Relaxed structures from a DFT study of an adlayer of Cp on Mo/N-terminated β-Mo2N(001)

They can include metastable forms and reference structures, such as a clean host or a free molecule. Learned potentials proposed many of the starting structures, and made any amorphous part.

A slab (C10H10Mo108N54), relaxed in rev-vdW-DF2 with the first 108 atoms held:
182
Lattice="12.7318 0 0 0 12.7318 0 0 0 27.5" pbc="T T F"
Mo 2.132 0 6
Mo 6.376 0 6
Mo 10.62 0 6
Mo 2.132 4.244 6
Mo 6.376 4.244 6
Mo 10.62 4.244 6
Mo 2.132 8.488 6
Mo 6.376 8.488 6
Mo 10.62 8.488 6
N 0.01 0 6.094
N 4.254 0 6.094
N 8.498 0 6.094
N 0.01 4.244 6.094
N 4.254 4.244 6.094
N 8.498 4.244 6.094
N 0.01 8.488 6.094
N 4.254 8.488 6.094
N 8.498 8.488 6.094
Mo 0.01 2.122 6.189
Mo 4.254 2.122 6.189
Mo 8.498 2.122 6.189
Mo 0.01 6.366 6.189
Mo 4.254 6.366 6.189
Mo 8.498 6.366 6.189
Mo 0.01 10.61 6.189
Mo 4.254 10.61 6.189
Mo 8.498 10.61 6.189
Mo 2.132 2.122 7.997
Mo 6.376 2.122 7.997
Mo 10.62 2.122 7.997
Mo 2.132 6.366 7.997
Mo 6.376 6.366 7.997
Mo 10.62 6.366 7.997
Mo 2.132 10.61 7.997
Mo 6.376 10.61 7.997
Mo 10.62 10.61 7.997
N 2.132 0 8.091
N 6.376 0 8.091
N 10.62 0 8.091
N 2.132 4.244 8.091
N 6.376 4.244 8.091
N 10.62 4.244 8.091
N 2.132 8.488 8.091
N 6.376 8.488 8.091
N 10.62 8.488 8.091
Mo 0.01 0 8.185
Mo 4.254 0 8.185
Mo 8.498 0 8.185
Mo 0.01 4.244 8.185
Mo 4.254 4.244 8.185
Mo 8.498 4.244 8.185
Mo 0.01 8.488 8.185
Mo 4.254 8.488 8.185
Mo 8.498 8.488 8.185
Mo 0.01 2.122 9.993
Mo 4.254 2.122 9.993
Mo 8.498 2.122 9.993
Mo 0.01 6.366 9.993
Mo 4.254 6.366 9.993
Mo 8.498 6.366 9.993
Mo 0.01 10.61 9.993
Mo 4.254 10.61 9.993
Mo 8.498 10.61 9.993
N 2.132 2.122 10.088
N 6.376 2.122 10.088
N 10.62 2.122 10.088
N 2.132 6.366 10.088
N 6.376 6.366 10.088
N 10.62 6.366 10.088
N 2.132 10.61 10.088
N 6.376 10.61 10.088
N 10.62 10.61 10.088
Mo 2.132 0 10.182
Mo 6.376 0 10.182
Mo 10.62 0 10.182
Mo 2.132 4.244 10.182
Mo 6.376 4.244 10.182
Mo 10.62 4.244 10.182
Mo 2.132 8.488 10.182
Mo 6.376 8.488 10.182
Mo 10.62 8.488 10.182
Mo 0.01 0 11.99
Mo 4.254 0 11.99
Mo 8.498 0 11.99
Mo 0.01 4.244 11.99
Mo 4.254 4.244 11.99
Mo 8.498 4.244 11.99
Mo 0.01 8.488 11.99
Mo 4.254 8.488 11.99
Mo 8.498 8.488 11.99
N 0.01 2.122 12.084
N 4.254 2.122 12.084
N 8.498 2.122 12.084
N 0.01 6.366 12.084
N 4.254 6.366 12.084
N 8.498 6.366 12.084
N 0.01 10.61 12.084
N 4.254 10.61 12.084
N 8.498 10.61 12.084
Mo 2.132 2.122 12.178
Mo 6.376 2.122 12.178
Mo 10.62 2.122 12.178
Mo 2.132 6.366 12.178
Mo 6.376 6.366 12.178
Mo 10.62 6.366 12.178
Mo 2.132 10.61 12.178
Mo 6.376 10.61 12.178
Mo 10.62 10.61 12.178
N 8.5 4.25 14.039
N 4.256 8.479 14.037
N 4.264 12.725 14.042
Mo 6.384 12.719 14.04
N 8.496 12.721 14.038
N 0.01 0.006 14.06
N 0.004 4.24 14.054
Mo 2.135 4.225 14.141
N 4.258 4.227 14.056
Mo 10.614 4.241 14.136
Mo 6.365 8.446 14.139
N 0.017 8.499 14.054
Mo 2.14 8.477 14.125
N 8.499 8.496 14.05
Mo 10.623 8.51 14.144
Mo 2.156 0.001 14.167
Mo 10.587 0.008 14.166
Mo 8.486 2.116 14.236
Mo 6.394 4.266 14.155
Mo 4.27 6.349 14.249
Mo 0.053 2.126 14.254
Mo 4.199 2.097 14.266
Mo 0.015 6.369 14.255
Mo 8.489 6.37 14.251
Mo 4.284 10.616 14.269
Mo 8.543 10.625 14.26
Mo 12.702 10.615 14.26
Mo 0 0.003 16.044
Mo 2.109 2.143 15.978
Mo 6.443 2.104 15.968
Mo 4.242 4.237 16.045
Mo 0.07 4.279 16.049
Mo 2.125 6.363 15.965
Mo 6.374 6.353 15.99
Mo 10.635 6.383 15.965
Mo 8.511 8.47 16.039
Mo 12.687 8.462 16.049
Mo 6.275 10.61 15.972
Mo 10.642 10.597 15.98
Mo 8.544 0.13 16.125
Mo 10.549 2.142 16.095
Mo 8.508 4.183 16.072
Mo 4.27 8.503 16.078
Mo 2.22 10.591 16.054
Mo 4.157 12.724 16.114
N 6.348 12.705 16.101
N 10.684 4.313 16.249
N 2.088 8.438 16.24
N 2.049 0.049 16.302
N 2.161 4.245 16.337
N 6.364 4.248 16.289
N 6.401 8.448 16.274
N 10.598 8.498 16.344
N 10.656 12.695 16.29
C 7.873 1.679 17.808
C 8.911 2.731 17.808
C 4.031 9.833 17.928
C 5.204 10.711 18.032
H 6.8 1.951 18.057
H 8.646 3.781 18.157
H 4.098 8.744 18.23
C 2.835 10.599 18.284
C 10.109 2.143 18.421
C 4.686 12.019 18.439
C 8.446 0.505 18.473
H 6.14 10.316 18.463
C 3.303 11.932 18.593
H 5.293 0.133 18.758
C 9.77 0.834 18.842
H 10.947 2.713 18.822
H 1.955 10.161 18.761
H 2.662 0.011 18.939
H 7.884 12.39 18.867
H 10.452 0.154 19.354

A slab (C10H10Mo108N54), relaxed in rev-vdW-DF2 with the first 108 atoms held:
182
Lattice="12.7318 0 0 0 12.7318 0 0 0 27.5" pbc="T T F"
Mo 2.132 0 6
Mo 6.376 0 6
Mo 10.62 0 6
Mo 2.132 4.244 6
Mo 6.376 4.244 6
Mo 10.62 4.244 6
Mo 2.132 8.488 6
Mo 6.376 8.488 6
Mo 10.62 8.488 6
N 0.01 0 6.094
N 4.254 0 6.094
N 8.498 0 6.094
N 0.01 4.244 6.094
N 4.254 4.244 6.094
N 8.498 4.244 6.094
N 0.01 8.488 6.094
N 4.254 8.488 6.094
N 8.498 8.488 6.094
Mo 0.01 2.122 6.189
Mo 4.254 2.122 6.189
Mo 8.498 2.122 6.189
Mo 0.01 6.366 6.189
Mo 4.254 6.366 6.189
Mo 8.498 6.366 6.189
Mo 0.01 10.61 6.189
Mo 4.254 10.61 6.189
Mo 8.498 10.61 6.189
Mo 2.132 2.122 7.997
Mo 6.376 2.122 7.997
Mo 10.62 2.122 7.997
Mo 2.132 6.366 7.997
Mo 6.376 6.366 7.997
Mo 10.62 6.366 7.997
Mo 2.132 10.61 7.997
Mo 6.376 10.61 7.997
Mo 10.62 10.61 7.997
N 2.132 0 8.091
N 6.376 0 8.091
N 10.62 0 8.091
N 2.132 4.244 8.091
N 6.376 4.244 8.091
N 10.62 4.244 8.091
N 2.132 8.488 8.091
N 6.376 8.488 8.091
N 10.62 8.488 8.091
Mo 0.01 0 8.185
Mo 4.254 0 8.185
Mo 8.498 0 8.185
Mo 0.01 4.244 8.185
Mo 4.254 4.244 8.185
Mo 8.498 4.244 8.185
Mo 0.01 8.488 8.185
Mo 4.254 8.488 8.185
Mo 8.498 8.488 8.185
Mo 0.01 2.122 9.993
Mo 4.254 2.122 9.993
Mo 8.498 2.122 9.993
Mo 0.01 6.366 9.993
Mo 4.254 6.366 9.993
Mo 8.498 6.366 9.993
Mo 0.01 10.61 9.993
Mo 4.254 10.61 9.993
Mo 8.498 10.61 9.993
N 2.132 2.122 10.088
N 6.376 2.122 10.088
N 10.62 2.122 10.088
N 2.132 6.366 10.088
N 6.376 6.366 10.088
N 10.62 6.366 10.088
N 2.132 10.61 10.088
N 6.376 10.61 10.088
N 10.62 10.61 10.088
Mo 2.132 0 10.182
Mo 6.376 0 10.182
Mo 10.62 0 10.182
Mo 2.132 4.244 10.182
Mo 6.376 4.244 10.182
Mo 10.62 4.244 10.182
Mo 2.132 8.488 10.182
Mo 6.376 8.488 10.182
Mo 10.62 8.488 10.182
Mo 0.01 0 11.99
Mo 4.254 0 11.99
Mo 8.498 0 11.99
Mo 0.01 4.244 11.99
Mo 4.254 4.244 11.99
Mo 8.498 4.244 11.99
Mo 0.01 8.488 11.99
Mo 4.254 8.488 11.99
Mo 8.498 8.488 11.99
N 0.01 2.122 12.084
N 4.254 2.122 12.084
N 8.498 2.122 12.084
N 0.01 6.366 12.084
N 4.254 6.366 12.084
N 8.498 6.366 12.084
N 0.01 10.61 12.084
N 4.254 10.61 12.084
N 8.498 10.61 12.084
Mo 2.132 2.122 12.178
Mo 6.376 2.122 12.178
Mo 10.62 2.122 12.178
Mo 2.132 6.366 12.178
Mo 6.376 6.366 12.178
Mo 10.62 6.366 12.178
Mo 2.132 10.61 12.178
Mo 6.376 10.61 12.178
Mo 10.62 10.61 12.178
N 0.005 0.001 14.049
N 0.007 4.235 14.041
N 8.503 4.254 14.042
N 0.008 8.495 14.037
N 8.494 12.73 14.034
Mo 2.134 0.011 14.148
N 4.257 0.003 14.055
Mo 10.595 0.017 14.145
Mo 2.12 4.228 14.15
N 4.253 4.246 14.057
Mo 10.629 4.246 14.131
Mo 2.112 8.476 14.132
N 4.248 8.478 14.054
N 8.498 8.493 14.052
Mo 10.639 8.515 14.135
Mo 6.39 12.726 14.122
Mo 0.048 2.122 14.247
Mo 4.194 2.113 14.248
Mo 8.505 2.116 14.24
Mo 6.4 4.262 14.162
Mo 8.458 6.371 14.244
Mo 12.727 6.38 14.241
Mo 6.371 8.454 14.151
Mo 4.301 6.356 14.257
Mo 4.242 10.603 14.254
Mo 8.525 10.626 14.261
Mo 12.714 10.605 14.26
Mo 2.136 2.107 15.977
Mo 6.432 2.087 15.994
Mo 4.305 4.208 16.046
Mo 6.373 6.361 15.98
Mo 10.692 6.394 15.994
Mo 4.301 8.508 16.048
Mo 8.451 8.502 16.041
Mo 2.142 10.602 15.963
Mo 6.342 10.59 15.95
Mo 10.605 10.633 15.974
Mo 0.036 12.724 16.035
Mo 8.5 0.12 16.132
Mo 10.545 2.145 16.082
Mo 8.491 4.18 16.07
Mo 0.103 4.327 16.073
Mo 2.068 6.375 16.076
Mo 12.702 8.381 16.133
Mo 4.189 12.704 16.051
N 10.674 4.3 16.22
N 2.157 8.523 16.227
N 6.324 12.659 16.227
N 2.23 4.183 16.288
N 6.387 4.245 16.316
N 10.557 8.564 16.259
N 2.108 12.717 16.349
N 10.652 12.723 16.254
N 6.376 8.468 16.353
C 7.875 1.686 17.825
C 8.912 2.74 17.819
C 0.457 5.78 17.811
C 12.135 6.815 17.829
H 6.803 1.945 18.089
H 11.07 6.536 18.093
H 8.648 3.784 18.175
H 0.21 4.724 18.162
C 10.118 2.147 18.413
C 1.656 6.388 18.405
C 8.458 0.508 18.475
C 12.702 7.999 18.483
C 9.785 0.837 18.831
H 10.965 2.715 18.801
H 2.51 5.831 18.792
C 1.303 7.691 18.833
H 12.13 8.833 18.887
H 7.897 12.397 18.875
H 10.474 0.158 19.336
H 1.981 8.378 19.341

A slab (C10H10Mo108N54), relaxed in rev-vdW-DF2 with the first 108 atoms held:
182
Lattice="12.7318 0 0 0 12.7318 0 0 0 27.5" pbc="T T F"
Mo 2.132 0 6
Mo 6.376 0 6
Mo 10.62 0 6
Mo 2.132 4.244 6
Mo 6.376 4.244 6
Mo 10.62 4.244 6
Mo 2.132 8.488 6
Mo 6.376 8.488 6
Mo 10.62 8.488 6
N 0.01 0 6.094
N 4.254 0 6.094
N 8.498 0 6.094
N 0.01 4.244 6.094
N 4.254 4.244 6.094
N 8.498 4.244 6.094
N 0.01 8.488 6.094
N 4.254 8.488 6.094
N 8.498 8.488 6.094
Mo 0.01 2.122 6.189
Mo 4.254 2.122 6.189
Mo 8.498 2.122 6.189
Mo 0.01 6.366 6.189
Mo 4.254 6.366 6.189
Mo 8.498 6.366 6.189
Mo 0.01 10.61 6.189
Mo 4.254 10.61 6.189
Mo 8.498 10.61 6.189
Mo 2.132 2.122 7.997
Mo 6.376 2.122 7.997
Mo 10.62 2.122 7.997
Mo 2.132 6.366 7.997
Mo 6.376 6.366 7.997
Mo 10.62 6.366 7.997
Mo 2.132 10.61 7.997
Mo 6.376 10.61 7.997
Mo 10.62 10.61 7.997
N 2.132 0 8.091
N 6.376 0 8.091
N 10.62 0 8.091
N 2.132 4.244 8.091
N 6.376 4.244 8.091
N 10.62 4.244 8.091
N 2.132 8.488 8.091
N 6.376 8.488 8.091
N 10.62 8.488 8.091
Mo 0.01 0 8.185
Mo 4.254 0 8.185
Mo 8.498 0 8.185
Mo 0.01 4.244 8.185
Mo 4.254 4.244 8.185
Mo 8.498 4.244 8.185
Mo 0.01 8.488 8.185
Mo 4.254 8.488 8.185
Mo 8.498 8.488 8.185
Mo 0.01 2.122 9.993
Mo 4.254 2.122 9.993
Mo 8.498 2.122 9.993
Mo 0.01 6.366 9.993
Mo 4.254 6.366 9.993
Mo 8.498 6.366 9.993
Mo 0.01 10.61 9.993
Mo 4.254 10.61 9.993
Mo 8.498 10.61 9.993
N 2.132 2.122 10.088
N 6.376 2.122 10.088
N 10.62 2.122 10.088
N 2.132 6.366 10.088
N 6.376 6.366 10.088
N 10.62 6.366 10.088
N 2.132 10.61 10.088
N 6.376 10.61 10.088
N 10.62 10.61 10.088
Mo 2.132 0 10.182
Mo 6.376 0 10.182
Mo 10.62 0 10.182
Mo 2.132 4.244 10.182
Mo 6.376 4.244 10.182
Mo 10.62 4.244 10.182
Mo 2.132 8.488 10.182
Mo 6.376 8.488 10.182
Mo 10.62 8.488 10.182
Mo 0.01 0 11.99
Mo 4.254 0 11.99
Mo 8.498 0 11.99
Mo 0.01 4.244 11.99
Mo 4.254 4.244 11.99
Mo 8.498 4.244 11.99
Mo 0.01 8.488 11.99
Mo 4.254 8.488 11.99
Mo 8.498 8.488 11.99
N 0.01 2.122 12.084
N 4.254 2.122 12.084
N 8.498 2.122 12.084
N 0.01 6.366 12.084
N 4.254 6.366 12.084
N 8.498 6.366 12.084
N 0.01 10.61 12.084
N 4.254 10.61 12.084
N 8.498 10.61 12.084
Mo 2.132 2.122 12.178
Mo 6.376 2.122 12.178
Mo 10.62 2.122 12.178
Mo 2.132 6.366 12.178
Mo 6.376 6.366 12.178
Mo 10.62 6.366 12.178
Mo 2.132 10.61 12.178
Mo 6.376 10.61 12.178
Mo 10.62 10.61 12.178
N 8.489 0.006 14.035
N 0.009 4.237 14.034
N 8.499 4.251 14.033
N 0.019 8.482 14.035
N 4.25 0.004 14.056
Mo 6.383 0.001 14.126
N 4.254 4.244 14.059
Mo 10.62 4.243 14.096
Mo 2.125 8.487 14.125
N 4.258 8.484 14.056
N 8.504 8.491 14.058
Mo 10.634 8.489 14.134
N 0.004 12.728 14.058
Mo 10.606 12.73 14.134
Mo 2.129 0.015 14.153
Mo 2.115 4.228 14.156
Mo 6.393 4.259 14.156
Mo 6.379 8.473 14.153
Mo 0.016 2.123 14.263
Mo 4.213 2.123 14.251
Mo 8.498 2.114 14.276
Mo 0.012 6.374 14.276
Mo 4.296 6.366 14.25
Mo 8.491 6.364 14.263
Mo 4.254 10.61 14.253
Mo 8.514 10.626 14.269
Mo 12.725 10.594 14.269
Mo 2.134 2.112 15.974
Mo 6.423 2.105 15.993
Mo 10.546 2.127 16.011
Mo 4.253 4.244 16.046
Mo 2.082 6.384 15.994
Mo 6.373 6.376 15.974
Mo 10.698 6.361 16.012
Mo 8.463 8.509 16.049
Mo 2.148 10.618 15.958
Mo 6.36 10.602 15.958
Mo 10.62 10.61 15.973
Mo 0.045 12.711 16.048
Mo 8.516 0.008 16.102
Mo 8.439 4.215 16.072
Mo 0.07 4.272 16.073
Mo 4.292 8.507 16.051
Mo 12.722 8.484 16.103
Mo 4.216 12.714 16.051
N 10.619 4.244 16.174
N 2.156 8.524 16.23
N 10.574 8.522 16.246
N 6.352 12.696 16.232
N 10.664 12.698 16.246
N 2.128 0.002 16.345
N 2.171 4.221 16.301
N 6.337 4.266 16.301
N 6.38 8.486 16.345
C 8.653 2.971 18.092
C 12.587 5.524 18.077
C 7.551 2.058 18.166
C 0.966 6.429 18.158
C 9.876 2.233 18.34
H 8.554 4.068 18.287
H 12.679 4.427 18.282
C 11.367 6.27 18.329
H 6.51 2.362 18.372
H 1.999 6.114 18.385
C 8.093 0.754 18.474
C 0.431 7.736 18.474
C 9.486 0.88 18.596
C 11.77 7.62 18.592
H 10.812 2.674 18.689
H 10.435 5.834 18.69
H 7.508 12.608 18.748
H 1.021 8.609 18.751
H 10.168 0.078 18.873
H 11.094 8.426 18.874

A slab (C15H15Mo108N54), relaxed in rev-vdW-DF2 with the first 108 atoms held:
192
Lattice="12.7318 0 0 0 12.7318 0 0 0 27.5" pbc="T T F"
Mo 2.132 0 6
Mo 6.376 0 6
Mo 10.62 0 6
Mo 2.132 4.244 6
Mo 6.376 4.244 6
Mo 10.62 4.244 6
Mo 2.132 8.488 6
Mo 6.376 8.488 6
Mo 10.62 8.488 6
N 0.01 0 6.094
N 4.254 0 6.094
N 8.498 0 6.094
N 0.01 4.244 6.094
N 4.254 4.244 6.094
N 8.498 4.244 6.094
N 0.01 8.488 6.094
N 4.254 8.488 6.094
N 8.498 8.488 6.094
Mo 0.01 2.122 6.189
Mo 4.254 2.122 6.189
Mo 8.498 2.122 6.189
Mo 0.01 6.366 6.189
Mo 4.254 6.366 6.189
Mo 8.498 6.366 6.189
Mo 0.01 10.61 6.189
Mo 4.254 10.61 6.189
Mo 8.498 10.61 6.189
Mo 2.132 2.122 7.997
Mo 6.376 2.122 7.997
Mo 10.62 2.122 7.997
Mo 2.132 6.366 7.997
Mo 6.376 6.366 7.997
Mo 10.62 6.366 7.997
Mo 2.132 10.61 7.997
Mo 6.376 10.61 7.997
Mo 10.62 10.61 7.997
N 2.132 0 8.091
N 6.376 0 8.091
N 10.62 0 8.091
N 2.132 4.244 8.091
N 6.376 4.244 8.091
N 10.62 4.244 8.091
N 2.132 8.488 8.091
N 6.376 8.488 8.091
N 10.62 8.488 8.091
Mo 0.01 0 8.185
Mo 4.254 0 8.185
Mo 8.498 0 8.185
Mo 0.01 4.244 8.185
Mo 4.254 4.244 8.185
Mo 8.498 4.244 8.185
Mo 0.01 8.488 8.185
Mo 4.254 8.488 8.185
Mo 8.498 8.488 8.185
Mo 0.01 2.122 9.993
Mo 4.254 2.122 9.993
Mo 8.498 2.122 9.993
Mo 0.01 6.366 9.993
Mo 4.254 6.366 9.993
Mo 8.498 6.366 9.993
Mo 0.01 10.61 9.993
Mo 4.254 10.61 9.993
Mo 8.498 10.61 9.993
N 2.132 2.122 10.088
N 6.376 2.122 10.088
N 10.62 2.122 10.088
N 2.132 6.366 10.088
N 6.376 6.366 10.088
N 10.62 6.366 10.088
N 2.132 10.61 10.088
N 6.376 10.61 10.088
N 10.62 10.61 10.088
Mo 2.132 0 10.182
Mo 6.376 0 10.182
Mo 10.62 0 10.182
Mo 2.132 4.244 10.182
Mo 6.376 4.244 10.182
Mo 10.62 4.244 10.182
Mo 2.132 8.488 10.182
Mo 6.376 8.488 10.182
Mo 10.62 8.488 10.182
Mo 0.01 0 11.99
Mo 4.254 0 11.99
Mo 8.498 0 11.99
Mo 0.01 4.244 11.99
Mo 4.254 4.244 11.99
Mo 8.498 4.244 11.99
Mo 0.01 8.488 11.99
Mo 4.254 8.488 11.99
Mo 8.498 8.488 11.99
N 0.01 2.122 12.084
N 4.254 2.122 12.084
N 8.498 2.122 12.084
N 0.01 6.366 12.084
N 4.254 6.366 12.084
N 8.498 6.366 12.084
N 0.01 10.61 12.084
N 4.254 10.61 12.084
N 8.498 10.61 12.084
Mo 2.132 2.122 12.178
Mo 6.376 2.122 12.178
Mo 10.62 2.122 12.178
Mo 2.132 6.366 12.178
Mo 6.376 6.366 12.178
Mo 10.62 6.366 12.178
Mo 2.132 10.61 12.178
Mo 6.376 10.61 12.178
Mo 10.62 10.61 12.178
N 4.253 0.012 14.043
N 8.502 0 14.048
N 8.51 4.235 14.039
N 0.008 4.253 14.05
N 0.011 8.48 14.045
N 4.255 8.484 14.048
N 8.488 8.495 14.034
N 0.018 12.723 14.035
N 4.258 4.241 14.053
Mo 10.636 4.235 14.101
Mo 6.376 8.503 14.098
Mo 10.581 8.49 14.139
Mo 2.14 12.72 14.11
Mo 10.644 12.715 14.146
Mo 6.349 0.049 14.151
Mo 0.032 2.126 14.241
Mo 4.317 2.126 14.247
Mo 6.408 4.24 14.162
Mo 2.105 4.274 14.154
Mo 4.186 6.37 14.233
Mo 8.49 6.379 14.239
Mo 2.148 8.486 14.158
Mo 4.26 10.629 14.239
Mo 8.553 10.601 14.247
Mo 12.687 10.594 14.237
Mo 8.468 2.124 14.255
Mo 0.053 6.351 14.252
Mo 2.087 2.117 15.972
Mo 6.411 2.156 15.98
Mo 4.296 4.273 16.033
Mo 2.154 6.377 15.975
Mo 6.42 6.42 15.992
Mo 12.708 8.469 16.023
Mo 6.302 10.639 15.974
Mo 10.633 10.598 15.97
Mo 8.491 12.715 16.029
Mo 12.659 0.048 16.064
Mo 10.72 2.116 16.069
Mo 0.132 4.102 16.145
Mo 8.461 4.331 16.063
Mo 10.53 6.353 16.068
Mo 8.515 8.381 16.123
Mo 4.123 8.557 16.084
Mo 2.196 10.647 16.072
Mo 4.334 12.624 16.136
N 2.125 0.03 16.187
N 10.665 4.213 16.17
N 6.32 8.555 16.179
N 6.435 0.088 16.296
N 2.238 4.297 16.301
N 6.37 4.269 16.327
N 2.017 8.457 16.312
N 10.626 8.513 16.26
N 10.552 12.665 16.293
C 12.343 1.492 17.79
C 0.647 2.544 17.82
C 8.928 5.789 17.803
C 7.867 6.822 17.81
C 3.805 10.039 17.802
C 4.863 11.069 17.825
H 12.611 0.43 18.125
H 1.723 2.276 18.062
H 6.801 6.537 18.076
H 5.93 10.784 18.075
H 8.686 4.74 18.166
H 4.051 8.979 18.154
C 11.146 2.062 18.419
C 10.122 6.421 18.391
C 2.611 10.651 18.402
C 0.07 3.701 18.515
C 8.416 8.009 18.468
C 4.305 12.251 18.49
H 10.3 1.479 18.784
H 11.005 5.9 18.754
C 9.752 7.719 18.817
H 1.753 10.096 18.784
C 2.972 11.948 18.841
H 4.883 0.348 18.895
C 11.486 3.346 18.894
H 0.642 4.524 18.944
H 7.835 8.845 18.856
H 10.425 8.42 19.312
H 2.301 12.631 19.363
H 10.813 3.973 19.477

A slab (C15H15Mo108N54), relaxed in rev-vdW-DF2 with the first 108 atoms held:
192
Lattice="12.7318 0 0 0 12.7318 0 0 0 27.5" pbc="T T F"
Mo 2.132 0 6
Mo 6.376 0 6
Mo 10.62 0 6
Mo 2.132 4.244 6
Mo 6.376 4.244 6
Mo 10.62 4.244 6
Mo 2.132 8.488 6
Mo 6.376 8.488 6
Mo 10.62 8.488 6
N 0.01 0 6.094
N 4.254 0 6.094
N 8.498 0 6.094
N 0.01 4.244 6.094
N 4.254 4.244 6.094
N 8.498 4.244 6.094
N 0.01 8.488 6.094
N 4.254 8.488 6.094
N 8.498 8.488 6.094
Mo 0.01 2.122 6.189
Mo 4.254 2.122 6.189
Mo 8.498 2.122 6.189
Mo 0.01 6.366 6.189
Mo 4.254 6.366 6.189
Mo 8.498 6.366 6.189
Mo 0.01 10.61 6.189
Mo 4.254 10.61 6.189
Mo 8.498 10.61 6.189
Mo 2.132 2.122 7.997
Mo 6.376 2.122 7.997
Mo 10.62 2.122 7.997
Mo 2.132 6.366 7.997
Mo 6.376 6.366 7.997
Mo 10.62 6.366 7.997
Mo 2.132 10.61 7.997
Mo 6.376 10.61 7.997
Mo 10.62 10.61 7.997
N 2.132 0 8.091
N 6.376 0 8.091
N 10.62 0 8.091
N 2.132 4.244 8.091
N 6.376 4.244 8.091
N 10.62 4.244 8.091
N 2.132 8.488 8.091
N 6.376 8.488 8.091
N 10.62 8.488 8.091
Mo 0.01 0 8.185
Mo 4.254 0 8.185
Mo 8.498 0 8.185
Mo 0.01 4.244 8.185
Mo 4.254 4.244 8.185
Mo 8.498 4.244 8.185
Mo 0.01 8.488 8.185
Mo 4.254 8.488 8.185
Mo 8.498 8.488 8.185
Mo 0.01 2.122 9.993
Mo 4.254 2.122 9.993
Mo 8.498 2.122 9.993
Mo 0.01 6.366 9.993
Mo 4.254 6.366 9.993
Mo 8.498 6.366 9.993
Mo 0.01 10.61 9.993
Mo 4.254 10.61 9.993
Mo 8.498 10.61 9.993
N 2.132 2.122 10.088
N 6.376 2.122 10.088
N 10.62 2.122 10.088
N 2.132 6.366 10.088
N 6.376 6.366 10.088
N 10.62 6.366 10.088
N 2.132 10.61 10.088
N 6.376 10.61 10.088
N 10.62 10.61 10.088
Mo 2.132 0 10.182
Mo 6.376 0 10.182
Mo 10.62 0 10.182
Mo 2.132 4.244 10.182
Mo 6.376 4.244 10.182
Mo 10.62 4.244 10.182
Mo 2.132 8.488 10.182
Mo 6.376 8.488 10.182
Mo 10.62 8.488 10.182
Mo 0.01 0 11.99
Mo 4.254 0 11.99
Mo 8.498 0 11.99
Mo 0.01 4.244 11.99
Mo 4.254 4.244 11.99
Mo 8.498 4.244 11.99
Mo 0.01 8.488 11.99
Mo 4.254 8.488 11.99
Mo 8.498 8.488 11.99
N 0.01 2.122 12.084
N 4.254 2.122 12.084
N 8.498 2.122 12.084
N 0.01 6.366 12.084
N 4.254 6.366 12.084
N 8.498 6.366 12.084
N 0.01 10.61 12.084
N 4.254 10.61 12.084
N 8.498 10.61 12.084
Mo 2.132 2.122 12.178
Mo 6.376 2.122 12.178
Mo 10.62 2.122 12.178
Mo 2.132 6.366 12.178
Mo 6.376 6.366 12.178
Mo 10.62 6.366 12.178
Mo 2.132 10.61 12.178
Mo 6.376 10.61 12.178
Mo 10.62 10.61 12.178
N 0.007 0.011 14.037
N 8.507 0.004 14.043
Mo 10.628 0.015 14.035
N 4.267 4.232 14.04
N 8.5 4.259 14.04
N 0.013 8.474 14.035
N 4.246 8.499 14.033
N 4.253 0.004 14.054
N 0.018 4.245 14.053
Mo 6.373 4.243 14.065
Mo 2.131 8.494 14.087
N 8.496 8.503 14.061
Mo 2.099 0.002 14.162
Mo 2.169 4.241 14.162
Mo 10.603 4.293 14.156
Mo 4.271 6.354 14.24
Mo 8.558 6.381 14.24
Mo 6.354 8.507 14.155
Mo 10.641 8.46 14.164
Mo 0.009 10.619 14.235
Mo 6.397 12.71 14.16
Mo 0.077 2.112 14.255
Mo 4.214 2.132 14.276
Mo 8.522 2.112 14.26
Mo 12.709 6.369 14.254
Mo 4.282 10.61 14.251
Mo 8.425 10.627 14.258
Mo 2.133 2.125 15.986
Mo 6.496 2.115 16.036
Mo 10.529 2.112 15.975
Mo 0.001 4.251 16.032
Mo 6.316 6.33 15.986
Mo 10.612 6.376 15.993
Mo 8.491 8.497 16.045
Mo 6.353 10.585 15.987
Mo 10.672 10.64 15.966
Mo 4.241 12.725 16.035
N 10.59 0.029 16.095
N 6.387 4.217 16.139
Mo 8.581 4.217 16.076
Mo 4.188 4.371 16.133
Mo 2.224 6.378 16.077
Mo 4.316 8.413 16.06
Mo 12.672 8.57 16.06
Mo 2.035 10.601 16.081
Mo 0.059 12.61 16.122
Mo 8.392 12.718 16.11
N 2.128 8.49 16.158
N 2.166 0.044 16.295
N 2.078 4.202 16.293
N 10.676 4.28 16.32
N 6.414 8.483 16.319
N 10.57 8.489 16.321
N 6.287 12.664 16.299
C 4.883 5.933 17.821
C 3.871 7.009 17.81
C 0.392 9.996 17.803
C 12.099 11.061 17.804
C 8.31 2.891 17.892
C 9.507 2.031 18.034
H 11.022 10.805 18.049
H 5.958 6.167 18.089
H 0.111 8.95 18.15
C 7.111 2.104 18.233
H 8.353 3.975 18.226
H 4.158 8.055 18.155
C 8.99 0.716 18.432
C 2.65 6.451 18.407
C 1.597 10.569 18.418
H 10.394 2.444 18.543
C 4.268 4.769 18.468
C 12.686 12.229 18.468
C 7.607 0.774 18.554
H 6.262 2.526 18.775
C 2.949 5.134 18.825
H 1.812 7.035 18.787
H 2.437 9.994 18.808
C 1.275 11.882 18.837
H 9.602 12.605 18.751
H 12.135 0.349 18.865
H 4.803 3.92 18.889
H 6.976 12.687 18.9
H 2.241 4.47 19.322
H 1.969 12.553 19.343
